Relaxed point defects in TlLa15O24 (R-3)

Each is one defect in a periodic cell, named by the atoms that it adds and removes. Nearby atoms may have rearranged, and its site needn't be the most stable one. Unless it was free, the lattice is the bulk crystal's, which may come from another functional.

O in place of one Tl atom (La30O49Tl, charge -2, atomic moments summing to 0.9 μB), loosely relaxed in r2SCAN:
80
Lattice="7.9962 -4.6166 6.5791 -7.9962 -4.6166 6.5791 0 -9.2333 -6.5791" pbc="T T T"
La -1.95 -7.788 -2.943
O 1.892 -10.555 -2.694
O -2.016 -10.145 -2.713
O 0.259 -6.987 -2.658
O -3.841 -11.83 -0.925
O 4.253 -11.363 -0.918
O -0.291 -4.6 -0.915
O -0.192 -11.502 -0.626
O 2.127 -8.296 -0.605
O -1.833 -7.911 -0.583
La 2.013 -10.668 -0.22
La -2.195 -10.276 -0.197
La 0.29 -6.809 -0.186
La -3.998 -6.924 0.028
La -4.251 -13.948 0.178
La -1.932 -3.202 0.181
O 2.089 -12.989 0.631
O -4.253 -9.233 0.727
O 2.181 -5.55 0.71
O 6.019 -12.957 1.095
O -5.822 -12.426 1.197
O 0.158 -2.567 1.182
O 4.76 -12.529 1.558
O -1.726 -10.389 2.158
O 1.915 -10.219 2.156
O -0.083 -7.179 2.166
O -0.249 -13.744 2.41
O 4.073 -7.274 2.385
O -3.739 -6.745 2.433
O -3.589 -13.88 2.585
O 5.891 -10.134 2.573
O -2.18 -3.769 2.59
La 1.829 -12.566 3.018
La 1.978 -6.099 3.028
La 0.243 -16.017 3.114
La -3.709 -9.128 3.062
La -5.956 -6.035 3.137
Tl 0.034 -9.262 3.274
La -7.949 -9.24 3.269
La -3.972 -2.303 3.264
La -5.712 -12.822 3.436
La -0.187 -2.47 3.426
La -1.923 -12.413 3.479
La 3.764 -9.381 3.506
La -1.748 -5.948 3.494
O 3.625 -4.62 3.891
O 2.224 -14.713 3.955
O -5.815 -8.427 3.958
O -3.997 -11.252 4.144
O 0.311 -4.755 4.142
O 3.77 -11.734 4.22
O 0.167 -11.344 4.365
O -1.821 -8.307 4.38
O 1.796 -8.125 4.38
O 5.816 -6.059 5.323
O -0.156 -15.893 5.376
O -5.691 -5.784 5.374
O -2.109 -12.949 5.824
O 4.295 -9.257 5.843
O -2.132 -5.547 5.817
La 4.13 -4.646 6.188
La 1.978 -15.28 6.363
La -6.194 -7.904 6.371
La -3.968 -11.541 6.556
La -0.028 -4.62 6.565
La -1.747 -15.081 6.719
La -0.175 -11.649 6.746
La -1.968 -7.84 6.75
La 2.219 -8.23 6.767
O -2.037 -10.208 7.147
O 1.887 -10.552 7.187
O 0.22 -6.966 7.16
O 0.319 -13.874 7.441
O 3.869 -6.641 7.433
O -4.159 -7.188 7.469
O -0.178 -11.498 9.242
O -1.813 -7.953 9.24
O 2.079 -8.285 9.255
La -2.207 -10.299 9.65
La -3.954 -6.932 9.824

O in place of one Tl atom (La30O49Tl, charge -4, atomic moments summing to 0.9 μB), loosely relaxed in r2SCAN:
80
Lattice="7.9962 -4.6166 6.5791 -7.9962 -4.6166 6.5791 0 -9.2333 -6.5791" pbc="T T T"
La -1.973 -7.811 -3.014
O 1.876 -10.554 -2.723
O -2.038 -10.172 -2.699
O 0.265 -6.989 -2.68
O 4.246 -11.322 -0.994
O -3.868 -11.842 -0.932
O -0.278 -4.591 -0.913
O -0.193 -11.486 -0.609
O 2.109 -8.303 -0.597
O -1.83 -7.933 -0.582
La 2.048 -10.684 -0.234
La -2.221 -10.286 -0.2
La 0.272 -6.8 -0.2
La -3.991 -6.926 0.019
La -4.252 -13.944 0.186
La 6.177 -10.551 0.217
La -1.914 -3.208 0.195
O 2.097 -13.012 0.577
O -4.297 -9.229 0.693
O 2.202 -5.531 0.675
O 6.061 -12.922 1.092
O -5.828 -12.422 1.201
O 0.185 -2.59 1.201
O 4.734 -12.447 1.568
O -1.902 -10.544 2.131
O 2.129 -10.296 2.109
O -0.12 -6.943 2.129
O -0.238 -13.768 2.377
O 4.083 -7.248 2.363
O -3.758 -6.735 2.408
O -3.6 -13.895 2.583
O -2.191 -3.755 2.603
O 5.915 -10.057 2.658
La 1.899 -12.575 2.996
La 1.977 -6.05 3.035
La 0.227 -16.012 3.108
La -3.734 -9.159 3.052
La -5.954 -6.039 3.117
Tl 0.041 -9.275 3.271
La -7.953 -9.243 3.278
La -3.977 -2.304 3.266
La -5.717 -12.829 3.445
La -0.202 -2.461 3.443
La -1.908 -12.475 3.506
La 3.8 -9.35 3.521
La -1.781 -5.938 3.5
O 2.224 -14.733 3.948
O 3.652 -4.606 3.909
O -5.81 -8.412 3.958
O 3.778 -11.728 4.247
O -4.022 -11.271 4.162
O 0.302 -4.718 4.155
O 0.217 -11.588 4.4
O -2.023 -8.23 4.406
O 1.961 -7.974 4.422
O 5.854 -6.092 5.312
O -0.191 -15.871 5.359
O -5.701 -5.76 5.361
O -2.137 -5.512 5.847
O -2.144 -12.974 5.875
O 4.332 -9.268 5.894
La 1.936 -15.282 6.348
La 4.221 -4.603 6.264
La -6.179 -7.902 6.35
La -3.966 -11.548 6.556
La -0.015 -4.622 6.558
La -0.181 -11.703 6.744
La -1.983 -7.832 6.743
La 2.248 -8.213 6.764
O -2.018 -10.206 7.127
O 0.22 -6.984 7.145
O 1.87 -10.543 7.167
O -4.164 -7.185 7.443
O 0.314 -13.909 7.473
O 3.898 -6.642 7.453
O -0.171 -11.496 9.247
O -1.819 -7.96 9.239
O 2.072 -8.285 9.263
La -2.211 -10.307 9.651
La -3.966 -6.939 9.819

La in place of one O atom (La31O47Tl2, charge +1), loosely relaxed in r2SCAN:
80
Lattice="7.9962 -4.6166 6.5791 -7.9962 -4.6166 6.5791 0 -9.2333 -6.5791" pbc="T T T"
La -3.949 -11.569 -3.207
O -1.827 -10.025 -3.244
La 2.202 -8.253 -3.138
La -2.003 -7.723 -2.798
O 1.892 -10.589 -2.661
O 0.205 -6.979 -2.675
O -0.344 -4.551 -0.85
O -3.767 -11.744 -0.801
O 4.251 -11.567 -0.733
O -0.24 -11.513 -0.66
O 2.059 -8.302 -0.613
O -1.893 -7.904 -0.558
La 1.99 -10.674 -0.145
La 0.271 -6.791 -0.132
La -2.138 -10.265 0.022
La 3.938 -6.895 -0.017
La -4.054 -13.935 0.243
La -2.116 -3.509 0.174
O 2.023 -12.963 0.725
O 2.142 -5.427 0.665
O -4.302 -9.261 0.76
O -6.218 -12.746 0.94
La 6.544 -14.285 1.021
O -0.064 -2.082 1.076
O -0.164 -6.901 2.133
O 2.134 -10.355 2.154
O -1.793 -10.397 2.275
O -3.832 -6.755 2.322
O -0.334 -13.839 2.351
O 5.813 -10.294 2.526
O 3.982 -7.304 2.456
O -2.207 -3.817 2.509
O -3.691 -13.821 2.606
La -5.963 -6.088 3.031
La 0.171 -16.001 3.1
La 1.752 -12.615 3.075
La -3.804 -9.155 3.14
La 1.901 -6.058 3.077
La 5.752 -5.671 3.123
La -3.92 -16.119 3.318
La -7.985 -9.234 3.298
La 3.787 -9.46 3.377
La -1.946 -12.44 3.492
La -1.858 -5.993 3.49
Tl -0.006 -9.234 3.648
La -0.128 -2.547 3.553
O 3.605 -4.55 3.69
O 2.201 -14.801 4.044
O -5.91 -8.381 4.043
O -4.128 -11.297 4.138
O 0.205 -4.714 4.06
O 3.778 -11.806 4.196
O 0.124 -11.758 4.485
O -2.23 -8.2 4.489
O -5.38 -5.759 5.268
O -0.215 -15.891 5.446
O 2.093 -6.326 5.464
O 5.902 -5.918 5.577
O 4.09 -9.227 5.783
O -2.252 -12.962 5.867
O -2.085 -5.562 5.882
La 3.653 -4.76 6.024
La 1.962 -15.22 6.395
La -6.191 -7.868 6.372
La 0.084 -4.857 6.485
La 3.843 -11.614 6.581
La -1.841 -14.995 6.703
La -0.271 -11.673 6.782
La 2.083 -8.205 6.832
La -2.118 -7.887 6.804
O 1.778 -10.554 7.169
O -2.128 -10.243 7.246
O 0.065 -7.167 7.283
O 0.276 -13.894 7.506
O -4.272 -7.117 7.549
O 4.429 -6.202 7.768
O 2.146 -8.248 9.2
O -0.238 -11.527 9.315
O -1.857 -7.978 9.343
Tl 0.684 -9.068 12.099

La in place of one O atom (La31O47Tl2, charge +3), loosely relaxed in r2SCAN:
80
Lattice="7.9962 -4.6166 6.5791 -7.9962 -4.6166 6.5791 0 -9.2333 -6.5791" pbc="T T T"
La 0.038 -9.441 -5.532
O -1.649 -9.846 -3.774
La 3.965 -11.53 -3.299
La 2.272 -8.181 -2.999
La -2.036 -7.73 -2.917
O 1.794 -10.54 -2.718
O 0.19 -6.986 -2.678
O -3.844 -11.772 -0.902
O -0.35 -4.56 -0.863
O 4.204 -11.399 -0.77
O -0.277 -11.473 -0.604
O 2.054 -8.286 -0.569
O -1.903 -7.983 -0.612
La -6.029 -10.67 -0.163
La 1.79 -3.389 -0.181
La 1.947 -10.634 -0.145
La 0.202 -6.816 -0.145
La -0.063 -13.837 0.031
La -2.242 -10.257 0.015
La 3.948 -6.936 0.024
La -4.047 -6.938 0.056
La -4.233 -13.968 0.221
La -2.018 -3.222 0.276
O 2.092 -12.942 0.781
O -4.307 -9.256 0.83
O 2.108 -5.573 0.788
O -6.095 -12.645 1.224
O 0.195 -2.441 1.26
O -1.822 -10.361 2.229
O 1.825 -10.204 2.201
O -0.132 -7.181 2.196
O 4.037 -7.296 2.439
O -0.335 -13.709 2.454
O 5.796 -10.287 2.467
O -3.79 -6.721 2.475
O -3.68 -13.858 2.59
O -2.21 -3.742 2.594
La 0.211 -15.908 3.027
La 5.652 -5.684 2.959
La 1.699 -12.5 3.135
La -5.971 -6.07 3.099
La 1.924 -6.14 3.118
La -3.762 -9.087 3.168
Tl -0.02 -9.226 3.344
La 7.978 -9.235 3.287
La -2.008 -12.37 3.51
La 3.69 -9.404 3.513
La -1.775 -5.962 3.518
La -0.25 -2.559 3.586
O 2.09 -14.736 4.041
O -5.882 -8.319 4.017
O 3.67 -4.708 4.074
O 3.711 -11.775 4.217
O -4.077 -11.216 4.211
O 0.29 -4.778 4.212
O 0.06 -11.276 4.423
O -1.864 -8.278 4.428
O 1.759 -8.146 4.42
O -0.173 -16.341 5.762
O -2.149 -12.92 5.831
O -6.2 -5.614 5.761
O -2.175 -5.53 5.84
O 4.276 -9.255 5.856
O 6.28 -5.491 6.115
La 4.061 -4.543 6.336
La -1.804 -14.989 6.713
La -0.227 -11.626 6.78
La 2.18 -8.237 6.769
La -2.011 -7.804 6.78
O -2.14 -10.188 7.244
O 1.859 -10.573 7.289
O 0.201 -6.914 7.253
O 0.276 -13.879 7.413
O 3.84 -6.658 7.391
O -4.219 -7.139 7.454
O -0.301 -11.552 9.269
O 2.149 -8.235 9.283
O -1.927 -7.875 9.25
La 3.944 -6.894 9.821
Tl -0.117 -9.169 11.228

La in place of one O atom (La31O47Tl2, charge +5), loosely relaxed in r2SCAN:
80
Lattice="7.9962 -4.6166 6.5791 -7.9962 -4.6166 6.5791 0 -9.2333 -6.5791" pbc="T T T"
La -0.178 -9.522 -5.136
O -1.959 -10.001 -3.522
O 1.691 -10.504 -2.842
O 0.14 -7.082 -2.788
O -3.868 -11.766 -0.906
O -0.374 -4.622 -0.854
O 4.181 -11.36 -0.811
O 2.085 -8.283 -0.656
O -0.27 -11.51 -0.623
O -1.911 -7.962 -0.604
La 1.937 -10.617 -0.171
La 1.76 -3.462 -0.193
La 0.218 -6.868 -0.145
La -2.22 -10.26 -0.014
La -4.027 -6.902 0.06
La 3.972 -6.918 0.056
La -4.179 -13.984 0.204
La -2.032 -3.275 0.28
O 2.135 -12.928 0.753
O -4.3 -9.245 0.799
O 2.102 -5.59 0.785
O -6.324 -12.764 0.921
O 0.136 -2.474 1.25
O -1.832 -10.382 2.202
O 1.845 -10.17 2.162
O -0.091 -7.241 2.191
O -0.335 -13.641 2.394
O 5.762 -10.321 2.423
O -3.721 -13.838 2.535
O 4.117 -7.224 2.494
O -3.774 -6.775 2.461
O -2.255 -3.817 2.555
La 0.119 -15.835 2.989
La -5.977 -6.198 3.05
La 1.702 -12.462 3.11
La 1.98 -6.14 3.12
La -3.749 -9.126 3.157
La 3.926 -16.138 3.269
La 7.94 -9.285 3.286
Tl -0.015 -9.244 3.319
La 3.918 -2.305 3.263
La -5.729 -12.771 3.533
La -2.008 -12.362 3.504
La 3.709 -9.367 3.486
La -1.767 -6.037 3.506
La -0.292 -2.683 3.626
La 5.858 -12.35 3.705
O 2.15 -14.682 4.017
O -5.91 -8.438 4.011
O 3.692 -4.678 4.117
O 3.682 -11.721 4.24
O -4.069 -11.244 4.21
O 0.297 -4.824 4.193
O 0.05 -11.254 4.42
O -1.864 -8.317 4.438
O 1.79 -8.141 4.427
O -0.177 -16.125 5.417
O -6.085 -5.754 5.502
O -2.158 -5.536 5.839
O -2.153 -12.897 5.854
O 4.287 -9.228 5.851
O 6.557 -5.131 6.053
La 4.081 -4.5 6.342
La 2.021 -15.155 6.376
La -0.019 -4.629 6.595
La -1.828 -14.957 6.685
La 2.158 -8.239 6.692
La -0.243 -11.604 6.777
La -2.018 -7.839 6.771
O 0.203 -6.951 7.226
O 1.855 -10.533 7.251
O -2.107 -10.183 7.324
O 0.262 -13.879 7.422
O -4.244 -7.14 7.434
O 3.848 -6.677 7.398
O -1.906 -7.879 9.299
O -0.263 -11.523 9.362
La -2.213 -10.226 9.68
O 1.829 -8.352 9.747
Tl 0.594 -8.807 11.768

La in place of one O atom (La31O47Tl2, charge -1), loosely relaxed in r2SCAN:
80
Lattice="7.9962 -4.6166 6.5791 -7.9962 -4.6166 6.5791 0 -9.2333 -6.5791" pbc="T T T"
O -1.95 -10.105 -3.077
La -2.027 -7.657 -2.903
O 1.887 -10.563 -2.675
O 0.204 -6.971 -2.667
O -0.245 -4.603 -0.885
O -3.826 -11.773 -0.837
O 4.193 -11.397 -0.802
O -0.23 -11.445 -0.613
O 2.088 -8.282 -0.606
O -1.893 -7.888 -0.579
La 2.01 -10.597 -0.157
La 0.282 -6.818 -0.172
La -2.226 -10.239 -0.098
La -0.105 -13.845 0.054
La -4.202 -13.915 0.248
La 6.161 -10.407 0.197
La -2.024 -3.763 0.216
O 2.067 -12.992 0.656
O -4.336 -9.225 0.734
O 2.175 -5.461 0.668
O -6.079 -12.533 1.031
O 0.111 -2.291 1.195
O -2.037 -10.579 2.127
O 2.182 -10.335 2.128
O -0.187 -6.706 2.094
O -0.313 -13.768 2.403
O 4.1 -7.202 2.373
O -3.809 -6.67 2.355
O -3.686 -13.838 2.622
O 5.847 -10.137 2.601
O -2.097 -3.766 2.603
La 1.944 -6.043 3.036
La 0.235 -15.976 3.054
La 1.806 -12.56 3.086
La -3.807 -9.149 3.114
La 5.794 -5.683 3.158
La -3.921 -16.096 3.305
La -7.969 -9.22 3.282
La -5.797 -12.817 3.43
Tl -0.009 -9.254 3.403
La -4.015 -2.421 3.391
La -1.96 -12.437 3.532
La 3.725 -9.294 3.476
La -1.839 -5.992 3.549
La -0.075 -2.604 3.627
O 3.624 -4.554 3.93
O 2.257 -14.755 3.978
O -5.879 -8.36 4
O 3.766 -11.758 4.203
O -4.135 -11.266 4.154
O 0.347 -4.757 4.282
O 0.176 -11.734 4.492
O -2.296 -8.151 4.525
O 2.138 -7.796 4.509
O -0.21 -15.659 5.331
O -5.592 -5.751 5.379
O 5.846 -6.232 5.541
O -2.221 -12.92 5.914
O 4.216 -9.357 5.872
O -2.16 -5.48 5.906
La 3.883 -4.534 6.166
La 1.957 -15.161 6.37
La -6.164 -7.872 6.36
La 3.834 -11.604 6.595
La -4.002 -11.465 6.563
La -0.24 -11.637 6.787
La 2.224 -8.151 6.787
La -2.042 -7.826 6.811
O 1.792 -10.464 7.185
O -2.062 -10.165 7.238
O 0.2 -6.962 7.171
O 0.299 -13.857 7.51
O -4.217 -7.147 7.555
O 4.046 -6.523 7.623
La 6.355 -5.575 7.732
O -0.223 -11.496 9.312
O 2.102 -8.258 9.252
O -1.825 -7.941 9.336
La 1.996 -10.624 9.697
Tl 0.215 -8.771 12.335

La in place of one O atom (La31O47Tl2, charge -3, atomic moments summing to 0.8 μB), loosely relaxed in r2SCAN:
80
Lattice="7.9962 -4.6166 6.5791 -7.9962 -4.6166 6.5791 0 -9.2333 -6.5791" pbc="T T T"
O -1.875 -10.123 -3.119
La -2.031 -7.71 -2.93
O 1.88 -10.563 -2.671
O 0.211 -7 -2.626
O -3.81 -11.812 -0.912
O -0.24 -4.646 -0.867
O 4.137 -11.347 -0.791
O -0.254 -11.442 -0.617
O -1.903 -7.925 -0.573
O 2.105 -8.275 -0.527
La 1.984 -10.605 -0.156
La -2.266 -10.272 -0.106
La 0.27 -6.84 -0.145
La -0.129 -13.828 0.03
La 6.102 -10.426 0.215
La -2.031 -3.785 0.24
La -4.26 -13.887 0.268
O 2.046 -12.988 0.622
O -4.374 -9.245 0.68
O 2.172 -5.471 0.707
O 0.131 -2.363 1.205
O -5.707 -12.255 1.295
O -2.072 -10.631 2.115
O 2.197 -10.33 2.134
O -0.197 -6.718 2.122
O -0.279 -13.711 2.361
O 4.121 -7.189 2.421
O -3.826 -6.688 2.36
O 5.855 -10.149 2.633
O -2.12 -3.803 2.632
O -3.618 -13.878 2.671
La 1.839 -12.557 3.067
La -3.835 -9.185 3.088
La 1.957 -6.031 3.064
La 5.851 -5.647 3.222
La -3.908 -16.11 3.326
La -7.964 -9.25 3.296
La -3.985 -2.357 3.323
Tl -0.02 -9.265 3.377
La -5.734 -12.796 3.504
La 3.749 -9.295 3.486
La -1.924 -12.473 3.574
La -1.871 -6.004 3.564
La -0.091 -2.591 3.597
O 2.263 -14.746 3.938
O -5.88 -8.389 3.992
O 3.653 -4.57 3.973
O 3.773 -11.757 4.223
O -4.071 -11.247 4.241
O 0.329 -4.762 4.274
O 0.207 -11.736 4.512
O -2.331 -8.176 4.511
O 2.092 -7.846 4.466
O -0.364 -15.388 5.154
O -5.559 -5.811 5.39
O 5.878 -6.458 5.496
O 4.195 -9.381 5.874
O -2.2 -5.473 5.926
O -2.222 -12.907 5.973
La 3.929 -4.524 6.237
La 1.894 -15.217 6.353
La -6.162 -7.882 6.357
La 3.814 -11.622 6.604
La -3.98 -11.451 6.625
La -0.236 -11.666 6.817
La 2.227 -8.168 6.763
La -2.07 -7.819 6.812
O 0.194 -6.954 7.116
O 1.781 -10.475 7.196
O -2.033 -10.159 7.265
O 0.289 -13.897 7.531
O 4.049 -6.57 7.547
O -4.246 -7.155 7.577
La 6.453 -5.516 7.603
O 2.162 -8.246 9.174
O -1.838 -7.884 9.237
O -0.211 -11.524 9.31
La 0.262 -6.723 9.561
La 1.966 -10.574 9.745
Tl -0.146 -8.507 12.119

La in place of one O atom (La31O47Tl2, charge +2, atomic moments summing to 0.8 μB), loosely relaxed in r2SCAN:
80
Lattice="7.9962 -4.6166 6.5791 -7.9962 -4.6166 6.5791 0 -9.2333 -6.5791" pbc="T T T"
La -3.95 -11.568 -3.212
O -1.817 -10.032 -3.215
La 2.187 -8.259 -3.144
La -2.011 -7.715 -2.804
O 0.197 -6.979 -2.654
O 1.885 -10.592 -2.644
O -3.787 -11.763 -0.81
O -0.34 -4.566 -0.835
O -0.24 -11.538 -0.665
O 4.225 -11.529 -0.715
O 2.06 -8.295 -0.618
O -1.9 -7.89 -0.56
La 1.967 -10.659 -0.146
La 0.274 -6.811 -0.129
La -2.162 -10.274 -0.046
La 3.942 -6.89 -0.015
La -4.064 -13.957 0.233
La -2.117 -3.493 0.163
O 2.122 -5.452 0.694
O 2.024 -12.929 0.772
O -4.303 -9.262 0.758
O -6.24 -12.771 0.939
La 6.59 -14.276 1.042
O -0.054 -2.094 1.082
O -1.811 -10.408 2.207
O 1.969 -10.244 2.211
O -0.089 -7.131 2.207
O -3.808 -6.776 2.337
O -0.331 -13.819 2.386
O 5.799 -10.29 2.52
O 4.004 -7.304 2.464
O -2.197 -3.845 2.498
O -3.706 -13.824 2.597
La -5.951 -6.097 3.038
La 0.169 -15.997 3.113
La 1.721 -12.604 3.094
La -3.809 -9.155 3.123
La 1.951 -6.062 3.102
La 5.772 -5.659 3.143
La -3.924 -16.123 3.322
La -7.983 -9.232 3.299
La 3.783 -9.453 3.382
Tl -0.104 -9.305 3.398
La -1.991 -12.438 3.479
La -1.832 -6.011 3.497
La -0.121 -2.568 3.549
O 3.629 -4.552 3.725
O -5.899 -8.397 4.041
O 0.205 -4.752 4.038
O 2.19 -14.777 4.058
O -4.129 -11.294 4.125
O 3.758 -11.787 4.179
O 0.077 -11.525 4.434
O -2.087 -8.29 4.452
O -5.389 -5.793 5.278
O -0.224 -15.897 5.458
O 2.104 -6.304 5.493
O 5.927 -5.879 5.601
O -2.222 -12.934 5.842
O 4.086 -9.214 5.761
O -2.078 -5.588 5.855
La 3.672 -4.733 6.063
La 1.954 -15.235 6.408
La -6.192 -7.883 6.379
La 0.089 -4.851 6.491
La 3.845 -11.606 6.583
La -1.842 -14.977 6.698
La -0.272 -11.642 6.789
La -2.096 -7.895 6.809
La 2.099 -8.187 6.859
O 1.788 -10.541 7.172
O -2.129 -10.241 7.263
O 0.073 -7.152 7.295
O 0.274 -13.873 7.496
O -4.257 -7.14 7.547
O 4.446 -6.199 7.777
O 2.149 -8.246 9.218
O -0.225 -11.523 9.312
O -1.856 -7.968 9.333
Tl 0.68 -9.069 12.066

La in place of one O atom (La31O47Tl2, charge +4, atomic moments summing to 0.9 μB), loosely relaxed in r2SCAN:
80
Lattice="7.9962 -4.6166 6.5791 -7.9962 -4.6166 6.5791 0 -9.2333 -6.5791" pbc="T T T"
La 0.019 -9.422 -5.552
O -1.673 -9.82 -3.829
La 3.961 -11.541 -3.28
La 0.001 -4.623 -3.275
La 2.276 -8.183 -3.005
La -2.044 -7.719 -2.919
O 1.82 -10.552 -2.711
O 0.189 -6.978 -2.681
O -3.844 -11.78 -0.907
O -0.345 -4.565 -0.861
O 4.219 -11.4 -0.764
O -0.275 -11.465 -0.631
O 2.043 -8.288 -0.578
O -1.903 -8.004 -0.622
La 1.779 -3.403 -0.176
La -6 -10.671 -0.15
La 1.948 -10.632 -0.137
La 0.195 -6.828 -0.134
La -0.069 -13.825 0.019
La -2.23 -10.268 0.033
La -4.037 -6.941 0.048
La 3.932 -6.935 0.025
La -4.234 -13.966 0.233
La -2.014 -3.232 0.279
O 2.089 -12.944 0.774
O -4.304 -9.266 0.822
O 2.095 -5.564 0.783
O -6.098 -12.659 1.218
O 0.196 -2.422 1.236
O -1.803 -10.361 2.244
O 1.817 -10.203 2.208
O -0.143 -7.188 2.206
O -0.33 -13.69 2.445
O 4.012 -7.297 2.44
O 5.805 -10.267 2.463
O -3.772 -6.739 2.464
O -3.669 -13.875 2.581
O -2.22 -3.731 2.603
La 0.237 -15.86 3.021
La 5.611 -5.713 2.999
La 1.7 -12.484 3.132
La -5.931 -6.086 3.08
La 1.901 -6.136 3.117
La -3.748 -9.104 3.165
Tl -0.019 -9.226 3.357
La -2.008 -12.372 3.514
La 3.682 -9.404 3.516
La -1.777 -5.962 3.519
La -0.239 -2.547 3.559
O -5.863 -8.327 4.032
O 2.103 -14.722 4.063
O 3.641 -4.704 4.085
O 3.712 -11.768 4.213
O -4.071 -11.227 4.212
O 0.269 -4.761 4.201
O 0.058 -11.279 4.448
O 1.753 -8.145 4.434
O -1.865 -8.281 4.459
O -0.172 -16.412 5.722
O -6.269 -5.577 5.665
O -2.153 -12.916 5.846
O 4.28 -9.249 5.86
O -2.187 -5.534 5.851
O 6.287 -5.505 5.936
La 4.041 -4.54 6.338
La -1.804 -14.973 6.716
La -0.234 -11.609 6.787
La 2.176 -8.245 6.768
La -1.991 -7.815 6.787
O 1.863 -10.58 7.283
O -2.152 -10.192 7.27
O 0.2 -6.905 7.258
O 0.274 -13.876 7.415
O 3.846 -6.663 7.389
O -4.21 -7.138 7.456
O 2.104 -8.242 9.325
O -0.276 -11.482 9.357
O -1.847 -7.938 9.362
La 3.938 -6.892 9.814
Tl -0.104 -9.159 11.203

La in place of one O atom (La31O47Tl2, charge -2, atomic moments summing to 0.4 μB), loosely relaxed in r2SCAN:
80
Lattice="7.9962 -4.6166 6.5791 -7.9962 -4.6166 6.5791 0 -9.2333 -6.5791" pbc="T T T"
O -1.882 -10.109 -3.031
La -2.054 -7.673 -2.903
O 1.891 -10.566 -2.666
O 0.198 -6.989 -2.653
O -3.83 -11.79 -0.862
O -0.253 -4.612 -0.873
O 4.191 -11.37 -0.809
O -0.235 -11.446 -0.595
O 2.087 -8.282 -0.571
O -1.909 -7.896 -0.557
La 2.01 -10.606 -0.158
La 0.272 -6.822 -0.156
La -2.242 -10.247 -0.1
La -0.116 -13.838 0.044
La 6.159 -10.44 0.21
La -2.028 -3.714 0.215
La -4.243 -13.91 0.257
O 2.059 -13.001 0.627
O -4.365 -9.235 0.718
O 2.177 -5.471 0.685
O -5.98 -12.457 1.138
O 0.129 -2.318 1.229
O -2.058 -10.592 2.126
O 2.185 -10.335 2.13
O -0.181 -6.722 2.112
O -0.298 -13.738 2.386
O 4.111 -7.201 2.388
O -3.832 -6.669 2.384
O -3.661 -13.851 2.636
O 5.852 -10.136 2.622
O -2.098 -3.782 2.61
La 1.832 -12.559 3.073
La -3.826 -9.149 3.109
La 1.956 -6.036 3.052
La 5.808 -5.674 3.149
La -3.917 -16.106 3.312
La -7.962 -9.236 3.287
Tl -0.015 -9.26 3.394
La -3.981 -2.377 3.358
La -5.778 -12.812 3.456
La -1.946 -12.448 3.544
La 3.732 -9.298 3.479
La -1.85 -5.997 3.552
La -0.073 -2.608 3.63
O 2.266 -14.752 3.953
O -5.884 -8.357 4.006
O 3.645 -4.564 3.962
O 3.753 -11.738 4.242
O -4.118 -11.256 4.185
O 0.336 -4.772 4.281
O 0.189 -11.738 4.493
O -2.306 -8.163 4.521
O 2.119 -7.824 4.483
O -0.248 -15.578 5.256
O -5.651 -5.755 5.416
O 5.908 -6.256 5.526
O -2.219 -12.937 5.933
O 4.222 -9.354 5.879
O -2.182 -5.48 5.91
La 3.945 -4.516 6.227
La 1.933 -15.211 6.36
La -6.171 -7.871 6.366
La 3.823 -11.601 6.629
La -3.997 -11.475 6.58
La -0.234 -11.665 6.791
La 2.234 -8.157 6.773
La -2.05 -7.822 6.807
O 0.199 -6.963 7.143
O 1.777 -10.459 7.194
O -2.051 -10.169 7.235
O 0.296 -13.893 7.515
O -4.225 -7.151 7.556
O 4.092 -6.539 7.578
La 6.428 -5.505 7.737
O 2.178 -8.237 9.189
O -0.233 -11.53 9.288
O -1.827 -7.918 9.308
La 0.275 -6.733 9.589
La 1.95 -10.579 9.733
Tl -0.056 -8.752 12.032

Tl in place of one O atom (La30O47Tl3, charge +1), loosely relaxed in r2SCAN:
80
Lattice="7.9962 -4.6166 6.5791 -7.9962 -4.6166 6.5791 0 -9.2333 -6.5791" pbc="T T T"
Tl -0.295 -9.063 -5.306
La 4.007 -11.539 -3.26
La -0.023 -4.618 -3.262
La 2.256 -8.215 -3.037
La -2.066 -7.769 -2.881
O -2.072 -10.145 -2.722
O 1.858 -10.553 -2.631
O 0.173 -7.002 -2.641
O -3.914 -11.829 -0.813
O -0.313 -4.541 -0.834
O 4.242 -11.43 -0.727
O -0.226 -11.503 -0.602
O 2.079 -8.277 -0.579
O -1.897 -7.898 -0.592
La -2.234 -10.266 -0.15
La 1.97 -10.645 -0.139
La 0.224 -6.8 -0.147
La -0.039 -13.846 0.01
La 3.961 -6.883 0.004
La -4.229 -13.998 0.24
La -2.02 -3.202 0.222
O 2.106 -12.959 0.768
O -4.305 -9.244 0.768
O 2.11 -5.518 0.767
O -6.153 -12.698 1.159
O 0.13 -2.15 1.151
O -1.78 -10.366 2.181
O 1.828 -10.206 2.21
O -0.127 -7.163 2.194
O -0.32 -13.719 2.43
O 4.018 -7.272 2.416
O -3.744 -6.747 2.418
O 5.797 -10.249 2.525
O -3.677 -13.865 2.637
O -2.155 -3.745 2.588
La 0.215 -15.947 3.072
La 1.712 -12.532 3.12
La -3.733 -9.113 3.106
La -5.93 -6.106 3.064
La 1.924 -6.112 3.093
La 5.676 -5.693 3.072
Tl -0.023 -9.241 3.32
La -4.025 -2.347 3.334
La -1.988 -12.373 3.497
La 3.695 -9.38 3.51
La -1.77 -5.951 3.522
La -0.23 -2.491 3.528
O 2.155 -14.726 4.041
O -5.866 -8.418 4.004
O 3.58 -4.635 4.048
O 3.72 -11.753 4.195
O -4.072 -11.238 4.163
O 0.275 -4.736 4.171
O 0.075 -11.313 4.423
O -1.86 -8.292 4.425
O 1.747 -8.127 4.418
O -5.713 -5.781 5.394
O -0.186 -16.001 5.468
O 5.866 -5.899 5.477
O -2.166 -12.904 5.846
O 4.268 -9.239 5.844
O -2.15 -5.539 5.858
La 4.076 -4.583 6.296
La 1.952 -15.278 6.404
La -6.216 -7.91 6.394
La 3.956 -11.543 6.609
La -1.79 -14.976 6.735
La -0.231 -11.618 6.785
La 2.186 -8.217 6.784
La -1.997 -7.832 6.79
O 1.859 -10.554 7.2
O -2.108 -10.193 7.218
O 0.196 -6.94 7.21
O 0.285 -13.866 7.48
O -4.203 -7.191 7.529
O 3.855 -6.627 7.502
O -0.251 -11.507 9.302
O 2.045 -8.297 9.284
O -1.867 -7.941 9.304
Tl 0.046 -9.263 11.589
